Relaxed point defects in PN9S (P21/c)

Each is one defect in a periodic cell, named by the atoms that it adds and removes. Nearby atoms may have rearranged, and its site needn't be the most stable one. Unless it was free, the lattice is the bulk crystal's, which may come from another functional.

O in place of one N atom (N71OP8S8, charge +1), loosely relaxed in r2SCAN+rVV10:
88
Lattice="5.1179 0 7.5109 7.1236 0 -7.6065 0 15.0509 0" pbc="T T T"
N 6.225 1 -6.61
N 6.875 2.008 -6.318
N 5.535 5.69 -5.708
N 8.223 13.166 -5.71
N 7.072 9.34 -5.274
N 7.9 3.811 -5.013
N 7.646 8.453 -4.825
P 7.242 2.284 -4.698
N 7.841 12.818 -4.697
O 8.22 7.594 -4.284
N 8.694 4.289 -4.2
N 5.691 2.6 -4.097
S 4.913 13.964 -3.969
S 8.336 1.077 -3.717
N 7.531 12.394 -3.58
N 3.343 4.807 -3.493
N 9.438 4.813 -3.517
N 4.563 10.763 -3.47
N 5.257 7.476 -3.242
N 5.387 2.228 -2.961
P 5.992 12.769 -2.954
N 5.778 6.55 -2.831
N 5.329 11.24 -2.631
N 6.366 5.511 -2.527
N 7.661 9.385 -1.992
N 4.998 1.915 -1.94
N 6.369 13.055 -1.344
N 7.391 3.703 -1.218
N 1.323 3.758 -1.149
N 1.304 9.714 -1.021
N 7.305 9.725 -0.965
N 6.982 14.089 -1.047
P 6.736 5.218 -0.907
N 1.46 14.965 -0.611
N 7.539 14.996 -0.65
N 8.196 3.233 -0.408
N 2.111 3.28 -0.325
N 5.182 4.933 -0.305
N 11.305 4.898 -0.331
S 10.443 8.527 -0.274
N 3.281 12.327 -0.342
S 4.389 8.592 -0.129
N 9.345 12.474 -0.128
N 0.871 10.191 0.041
S 1.631 6.53 0.132
S 7.822 6.459 0.066
N 7.034 10.121 0.166
N 8.949 2.72 0.271
N 4.043 11.819 0.332
N 2.853 2.754 0.355
P 11.568 9.848 0.421
N 10.135 11.863 0.403
N 10.758 0.107 0.51
N 4.623 0.093 0.595
N 4.881 5.312 0.829
N 11.012 5.317 0.789
P 5.489 9.822 0.822
N 5.206 0.995 0.968
N 4.856 11.35 1.134
N 11.012 11.274 1.066
N 5.851 2.012 1.242
N 4.492 5.633 1.847
N 7.193 13.127 1.899
N 5.904 9.538 2.427
N 6.897 3.821 2.538
N 6.528 8.505 2.7
P 6.235 2.3 2.855
N 6.812 12.8 2.918
N 7.094 7.595 3.08
N 7.705 4.292 3.342
N 8.961 10.25 3.322
N 4.69 2.623 3.474
N 2.789 10.235 3.454
S 3.867 13.937 3.655
S 7.318 1.084 3.837
N 6.508 12.413 4.05
N 3.525 10.738 4.16
N 4.16 7.428 4.346
N 4.399 2.249 4.612
N 4.729 6.524 4.74
P 4.963 12.757 4.655
N 5.364 5.511 5.039
N 4.306 11.213 4.99
N 6.928 9.381 5.534
N 4.027 1.934 5.64
N 5.327 13.05 6.269
N 5.986 14.066 6.537
P 5.726 5.242 6.662

O in place of one N atom (N71OP8S8, charge -1), loosely relaxed in r2SCAN+rVV10:
88
Lattice="5.1179 0 7.5109 7.1236 0 -7.6065 0 15.0509 0" pbc="T T T"
N 6.214 0.973 -6.62
P 6.533 9.745 -6.519
N 6.852 1.997 -6.357
N 5.475 5.564 -5.759
N 8.239 13.068 -5.698
O 7.646 7.659 -5.214
N 7.874 3.832 -5.098
N 6.777 9.639 -4.871
P 7.247 2.311 -4.753
N 7.861 12.791 -4.662
N 7.304 8.551 -4.389
N 8.656 4.357 -4.3
N 5.699 2.601 -4.121
N 3.776 10.238 -4.028
S 4.93 13.958 -3.881
S 8.353 1.102 -3.774
N 9.388 4.917 -3.636
N 3.332 4.756 -3.473
N 7.58 12.482 -3.505
N 4.546 10.751 -3.37
N 4.976 7.35 -3.221
N 5.418 2.225 -2.982
N 5.646 6.509 -2.862
P 6.022 12.731 -2.907
N 6.384 5.547 -2.594
N 5.359 11.228 -2.573
N 5.05 1.905 -1.955
N 8.01 9.732 -1.796
N 1.226 3.645 -1.251
N 7.422 3.739 -1.295
N 6.404 13.043 -1.294
P 6.763 5.272 -0.985
N 7.066 14.051 -1.035
N 7.496 9.921 -0.801
N 1.235 9.716 -0.708
N 7.657 14.955 -0.677
N 1.462 14.908 -0.614
N 2.051 3.189 -0.459
N 8.213 3.271 -0.473
N 9.485 12.211 -0.496
N 5.215 4.937 -0.363
N 11.336 4.944 -0.406
N 3.28 12.28 -0.349
S 4.499 8.61 -0.196
S 10.556 8.592 -0.112
S 1.804 6.385 -0.022
S 7.85 6.473 0.004
N 2.82 2.703 0.226
N 8.955 2.765 0.225
N 10.226 11.749 0.241
N 7.106 10.174 0.348
N 4.031 11.781 0.346
N 0.977 10.071 0.436
N 4.653 0.078 0.541
N 10.754 0.065 0.522
N 11.021 5.291 0.736
N 4.918 5.302 0.775
P 5.54 9.818 0.839
N 5.23 0.978 0.929
N 11.004 11.345 1.094
N 5.871 1.994 1.22
N 4.832 11.324 1.163
N 4.536 5.61 1.801
N 7.234 13.164 1.826
N 6.883 3.806 2.536
N 5.842 9.509 2.471
P 6.237 2.279 2.837
N 6.491 8.502 2.766
N 6.86 12.83 2.847
N 7.067 7.599 3.151
N 7.692 4.263 3.349
N 4.677 2.568 3.436
N 2.801 10.224 3.372
S 3.924 13.957 3.632
S 7.33 1.067 3.816
N 6.57 12.444 3.98
N 3.551 10.731 4.058
N 4.114 7.43 4.354
N 4.372 2.2 4.572
P 5.007 12.705 4.592
N 4.694 6.518 4.706
N 4.364 11.188 4.871
N 5.333 5.489 4.962
N 3.98 1.886 5.591
N 6.675 9.404 5.752
N 5.389 12.981 6.208
N 6.015 14.001 6.503
P 5.759 5.216 6.571

O in place of one N atom (N71OP8S8, atomic moments summing to 0.8 μB), loosely relaxed in r2SCAN+rVV10:
88
Lattice="5.1179 0 7.5109 7.1236 0 -7.6065 0 15.0509 0" pbc="T T T"
N 6.223 0.956 -6.622
P 6.473 9.854 -6.647
N 6.862 1.979 -6.354
N 5.482 5.5 -5.752
N 8.226 13.109 -5.693
N 7.908 3.797 -5.098
O 7.755 7.586 -4.992
N 6.833 9.674 -4.973
P 7.258 2.282 -4.748
N 7.851 12.823 -4.658
N 7.36 8.648 -4.546
N 8.689 4.311 -4.295
N 5.716 2.601 -4.122
N 3.786 10.251 -4.017
S 4.906 13.967 -3.899
S 8.353 1.074 -3.764
N 9.422 4.867 -3.626
N 3.339 4.757 -3.472
N 7.568 12.489 -3.507
N 4.553 10.77 -3.357
N 5.077 7.374 -3.252
N 5.43 2.221 -2.985
N 5.704 6.508 -2.867
P 6.011 12.774 -2.905
N 6.4 5.527 -2.58
N 5.376 11.247 -2.572
N 5.061 1.899 -1.959
N 7.929 9.604 -1.839
N 7.437 3.728 -1.27
N 6.388 13.079 -1.295
N 1.253 3.658 -1.246
P 6.769 5.247 -0.963
N 7.043 14.093 -1.027
N 7.464 9.84 -0.829
N 1.216 9.761 -0.744
N 7.634 14.992 -0.659
N 1.456 14.905 -0.62
N 2.077 3.196 -0.451
N 9.392 12.318 -0.482
N 8.225 3.257 -0.446
N 5.218 4.936 -0.359
N 11.314 4.912 -0.418
N 3.289 12.293 -0.344
S 4.478 8.616 -0.204
S 1.759 6.399 0.006
S 7.85 6.474 0.022
S 10.549 8.548 -0.036
N 2.845 2.696 0.221
N 8.965 2.744 0.248
N 10.126 11.823 0.232
N 7.102 10.133 0.313
N 4.049 11.794 0.339
N 0.908 10.15 0.386
N 10.763 0.049 0.52
N 4.645 0.083 0.554
N 11.01 5.235 0.732
N 4.921 5.316 0.776
P 5.528 9.812 0.84
N 5.226 0.982 0.939
N 4.86 11.333 1.145
N 10.904 11.379 1.08
N 5.87 1.997 1.226
N 4.54 5.639 1.797
N 7.246 13.137 1.844
N 6.89 3.805 2.539
N 5.848 9.501 2.461
P 6.24 2.277 2.843
N 6.499 8.494 2.758
N 6.855 12.804 2.859
N 7.078 7.6 3.155
N 4.683 2.575 3.444
N 7.699 4.262 3.351
N 2.804 10.222 3.361
S 3.917 13.937 3.629
S 7.329 1.065 3.821
N 6.549 12.411 3.986
N 3.544 10.723 4.062
N 4.111 7.425 4.374
N 4.38 2.195 4.576
P 4.997 12.709 4.596
N 4.695 6.512 4.718
N 4.338 11.183 4.89
N 5.339 5.487 4.969
N 3.991 1.871 5.594
N 6.718 9.439 5.746
N 5.374 12.976 6.214
N 6.005 13.999 6.504
P 5.744 5.194 6.579
